Relaxed structures from a DFT study of gaseous InMe3(NMe3); name: trimethyl(trimethylamine)indium

They can include metastable forms and fragments. An ion may have rearranged or come apart. Learned potentials proposed many of the starting structures.

The neutral form of InMe3(NMe3) (6 C, 18 H, 1 In and 1 N atoms, singlet), relaxed in ωB97X-D3(BJ):
26
pbc="F F F"
In -0.695 0.257 -1.048
C -2.049 -1.434 -0.92
H -2.896 -1.293 -1.611
H -2.477 -1.548 0.09
H -1.557 -2.382 -1.192
C -1.425 2.208 -0.438
H -2.2 2.136 0.343
H -0.616 2.855 -0.06
H -1.876 2.729 -1.299
C 0.921 0.173 -2.495
H 1.581 1.053 -2.432
H 0.511 0.144 -3.518
H 1.541 -0.73 -2.373
C 1.766 0.663 0.899
N 0.597 -0.221 0.9
C -0.245 0.027 2.075
C 1.006 -1.628 0.84
H 2.396 0.499 1.794
H 2.365 0.475 -0.003
H 1.432 1.71 0.882
H -0.559 1.08 2.083
H 0.298 -0.197 3.013
H -1.143 -0.603 2.021
H 1.583 -1.802 -0.079
H 1.627 -1.904 1.713
H 0.113 -2.268 0.816

The cation of InMe3(NMe3) (6 C, 18 H, 1 In and 1 N atoms, charge +1, doublet), relaxed in ωB97X-D3(BJ):
26
pbc="F F F"
In -0.474 -0.133 -1.121
C -2.315 -1.118 -0.799
H -2.924 -1.09 -1.714
H -2.878 -0.638 0.014
H -2.138 -2.171 -0.531
C -1.391 2.272 -0.688
H -2.082 2.046 0.13
H -0.445 2.772 -0.463
H -1.806 2.389 -1.695
C 1.073 0.48 -2.424
H 1.507 1.434 -2.091
H 0.681 0.607 -3.443
H 1.869 -0.28 -2.45
C 1.709 0.576 1.033
N 0.614 -0.404 0.886
C -0.33 -0.292 2.016
C 1.165 -1.774 0.819
H 2.266 0.399 1.968
H 2.401 0.49 0.184
H 1.296 1.594 1.057
H -0.755 0.722 2.046
H 0.183 -0.487 2.972
H -1.145 -1.018 1.893
H 1.854 -1.856 -0.035
H 1.717 -2.021 1.741
H 0.347 -2.498 0.695

The anion of InMe3(NMe3) (6 C, 18 H, 1 In and 1 N atoms, charge -1, doublet), relaxed in ωB97X-D3(BJ):
26
pbc="F F F"
In -1.722 -1.026 -0.073
C -3.338 -2.544 -0.297
H -3.765 -2.482 -1.316
H -4.157 -2.379 0.425
H -2.957 -3.57 -0.151
C -2.611 0.984 -0.466
H -3.472 1.173 0.199
H -1.89 1.808 -0.328
H -2.973 1.025 -1.511
C -0.195 -1.432 -1.654
H 0.422 -0.544 -1.877
H -0.723 -1.719 -2.583
H 0.484 -2.26 -1.384
C 2.168 1.389 2.17
N 2.506 1.232 0.763
C 1.481 1.84 -0.079
C 2.668 -0.179 0.431
H 1.211 0.894 2.436
H 2.967 0.957 2.795
H 2.084 2.461 2.416
H 1.4 2.915 0.156
H 0.485 1.374 0.054
H 1.764 1.74 -1.139
H 3.481 -0.61 1.039
H 1.743 -0.767 0.604
H 2.939 -0.283 -0.631
